Relaxed structures: Cmce Ga(111) on P63/mmc Ru(10-10)

4 cells of Ga(111) on 9 of Ru(10-10), with [1-10] along [1-21-6]; the film is strained by +3.4% and −3.4% in the plane and +0.1% along its normal. The learned potential PET-MAD placed the film on the substrate, for up to three pairs of terminations. DFT then relaxed up to 6 Å on each side of the interface, with the rest of the substrate held and the rest of the film rigid, and the same atoms of each slab alone.

The interface (Ga64Ru90), relaxed in r2SCAN+rVV10:
154
Lattice="2.6992 8.5338 0 -10.7966 4.2669 0 0 0 34.56" pbc="T T F"
Ru -5.397 3.196 6.901
Ru -2.698 3.196 6.901
Ru 0.001 3.196 6.901
Ru -8.097 7.463 6.901
Ru -5.397 7.463 6.901
Ru -2.698 7.463 6.901
Ru 0.001 7.463 6.901
Ru -8.097 11.73 6.901
Ru -5.397 11.73 6.901
Ru -1.348 1.063 7.563
Ru -9.445 5.33 7.563
Ru -6.746 5.33 7.563
Ru -4.047 5.33 7.563
Ru -1.348 5.33 7.563
Ru 1.352 5.33 7.563
Ru -6.746 9.597 7.563
Ru -4.047 9.597 7.563
Ru -1.348 9.597 7.563
Ru -6.749 3.199 9.087
Ru -4.049 3.199 9.087
Ru -1.35 3.199 9.087
Ru -9.448 7.466 9.087
Ru -6.749 7.466 9.087
Ru -4.049 7.466 9.087
Ru -1.35 7.466 9.087
Ru 1.349 7.466 9.087
Ru -6.749 11.732 9.087
Ru 0 1.065 9.856
Ru -8.098 5.331 9.856
Ru -5.399 5.331 9.856
Ru -2.699 5.332 9.856
Ru 0 5.332 9.856
Ru -8.098 9.598 9.856
Ru -5.399 9.598 9.856
Ru -2.699 9.598 9.856
Ru 0 9.598 9.856
Ru -5.399 3.2 11.441
Ru -2.7 3.2 11.441
Ru -0.001 3.2 11.441
Ru -8.098 7.466 11.441
Ru -5.399 7.466 11.441
Ru -2.7 7.466 11.441
Ru -0.001 7.466 11.441
Ru -8.098 11.733 11.441
Ru -5.399 11.733 11.441
Ru -1.348 1.069 12.208
Ru -9.446 5.339 12.21
Ru -6.753 5.334 12.21
Ru -4.053 5.334 12.205
Ru -1.349 5.334 12.208
Ru 1.35 5.333 12.211
Ru -6.749 9.603 12.218
Ru -4.052 9.603 12.211
Ru -1.35 9.602 12.204
Ru -6.738 3.201 13.783
Ru -4.045 3.202 13.768
Ru -1.348 3.203 13.781
Ru -9.456 7.475 13.789
Ru -6.754 7.475 13.776
Ru -4.062 7.474 13.77
Ru -1.356 7.472 13.765
Ru 1.356 7.47 13.778
Ru -6.745 11.738 13.775
Ru -2.699 1.067 14.54
Ru -2.707 5.329 14.543
Ru -0.001 5.343 14.55
Ru -2.7 9.597 14.547
Ru 0.011 1.07 14.553
Ru -8.101 5.333 14.567
Ru -5.403 5.335 14.55
Ru -8.099 9.607 14.573
Ru -5.4 9.606 14.563
Ru -8.092 3.202 16.048
Ru -5.388 3.194 16.026
Ru -0.017 3.207 16.046
Ru -8.095 7.474 16.047
Ru -5.413 7.476 16.029
Ru -2.7 7.47 16.04
Ru -0.004 7.475 16.035
Ru -2.704 3.196 16.064
Ru -8.095 11.741 16.055
Ru -1.345 1.095 16.835
Ru -1.361 5.338 16.832
Ru -4.063 5.352 16.827
Ru -1.339 9.613 16.845
Ru -6.732 5.33 16.916
Ru 1.328 5.329 16.902
Ru -9.456 5.375 16.92
Ru -6.752 9.615 16.93
Ru -4.036 9.579 16.92
Ga -6.646 3.174 18.258
Ga -6.754 7.444 18.308
Ga -3.983 7.381 18.329
Ga -1.353 7.432 18.304
Ga -9.424 7.487 18.323
Ga 1.255 7.526 18.273
Ga -6.679 11.778 18.301
Ga -2.757 4.171 18.545
Ga -2.685 1.719 18.887
Ga -0.154 1.316 19.078
Ga -0.311 4.977 19.076
Ga -5.176 5.121 19.118
Ga -2.501 9.771 19.101
Ga -5.355 9.439 19.159
Ga -8.171 9.729 19.167
Ga -8.022 5.292 19.256
Ga -7.99 7.669 20.846
Ga -2.013 7.679 20.777
Ga 1.497 7.468 20.859
Ga -6.678 12.038 20.895
Ga -5.815 3.102 20.986
Ga -3.233 3.455 20.982
Ga -4.564 7.521 21.161
Ga 0.256 3.219 21.349
Ga -1.554 1.455 21.383
Ga -6.27 5.728 21.438
Ga -0.271 5.831 21.468
Ga -5.033 10.136 21.542
Ga -7.66 9.838 22.142
Ga -1.495 9.696 22.227
Ga -8.821 5.455 22.303
Ga -2.792 5.54 22.259
Ga -6.564 4.729 23.741
Ga -0.491 4.729 23.741
Ga -5.215 8.995 23.741
Ga 0.858 8.995 23.741
Ga -4.655 2.8 24.169
Ga -9.378 7.067 24.169
Ga -3.305 7.067 24.169
Ga -8.029 11.334 24.169
Ga -8.894 4.304 24.867
Ga -2.821 4.304 24.867
Ga -7.545 8.571 24.867
Ga -1.472 8.571 24.867
Ga -1.045 2.404 25.066
Ga -5.768 6.671 25.066
Ga 0.305 6.671 25.066
Ga -4.419 10.938 25.066
Ga -9.722 6.066 26.582
Ga -3.649 6.066 26.582
Ga -8.372 10.333 26.582
Ga -2.299 10.333 26.582
Ga -7.651 3.704 27.471
Ga -1.577 3.704 27.471
Ga -6.301 7.971 27.471
Ga -0.228 7.971 27.471
Ga -1.283 1.243 27.572
Ga -6.006 5.51 27.572
Ga 0.067 5.51 27.572
Ga -4.657 9.777 27.572
Ga -4.048 3.79 27.661
Ga -8.772 8.057 27.661
Ga -2.699 8.057 27.661
Ga -7.422 12.324 27.661

The strained slab of Cmce Ga(111) alone (Ga64), relaxed in r2SCAN+rVV10:
64
Lattice="2.6992 8.5338 0 -10.7966 4.2669 0 0 0 22.4" pbc="T T F"
Ga -5.119 6.496 6.537
Ga 0.953 6.491 6.531
Ga -3.767 10.766 6.543
Ga -2.894 2.188 6.628
Ga -0.398 2.223 6.553
Ga -9.28 4.659 6.636
Ga -3.214 4.666 6.62
Ga -7.615 6.452 6.629
Ga -1.541 6.45 6.636
Ga -7.941 8.928 6.613
Ga -1.863 8.931 6.628
Ga -6.264 10.709 6.647
Ga -5.642 4.274 7.569
Ga 0.43 4.27 7.568
Ga -4.297 8.54 7.562
Ga 1.782 8.528 7.566
Ga -3.438 3.543 9.056
Ga -8.163 7.812 9.053
Ga -2.09 7.81 9.06
Ga -6.814 12.073 9.069
Ga -1.667 1.653 9.436
Ga -6.39 5.924 9.44
Ga -0.318 5.921 9.44
Ga -5.039 10.188 9.443
Ga -5.898 3.207 9.983
Ga 0.172 3.204 9.983
Ga -4.55 7.474 9.981
Ga 1.521 7.472 9.984
Ga -8.789 5.487 10.463
Ga -2.718 5.483 10.465
Ga -7.443 9.747 10.467
Ga -1.368 9.752 10.464
Ga -6.569 4.846 11.956
Ga -0.496 4.846 11.956
Ga -5.219 9.113 11.956
Ga 0.854 9.113 11.956
Ga -4.66 2.918 12.383
Ga -9.383 7.185 12.383
Ga -3.31 7.185 12.383
Ga -8.033 11.452 12.383
Ga -8.899 4.421 13.081
Ga -2.826 4.421 13.081
Ga -7.549 8.688 13.081
Ga -1.476 8.688 13.081
Ga -1.049 2.522 13.28
Ga -5.773 6.789 13.28
Ga 0.3 6.789 13.28
Ga -4.423 11.056 13.28
Ga -9.727 6.184 14.797
Ga -3.654 6.184 14.797
Ga -8.377 10.45 14.797
Ga -2.304 10.45 14.797
Ga -7.655 3.822 15.685
Ga -1.582 3.822 15.685
Ga -6.306 8.089 15.685
Ga -0.232 8.089 15.685
Ga -1.288 1.36 15.786
Ga -6.011 5.627 15.786
Ga 0.062 5.627 15.786
Ga -4.661 9.894 15.786
Ga -4.053 3.907 15.876
Ga -8.777 8.174 15.876
Ga -2.704 8.174 15.876
Ga -7.427 12.441 15.876
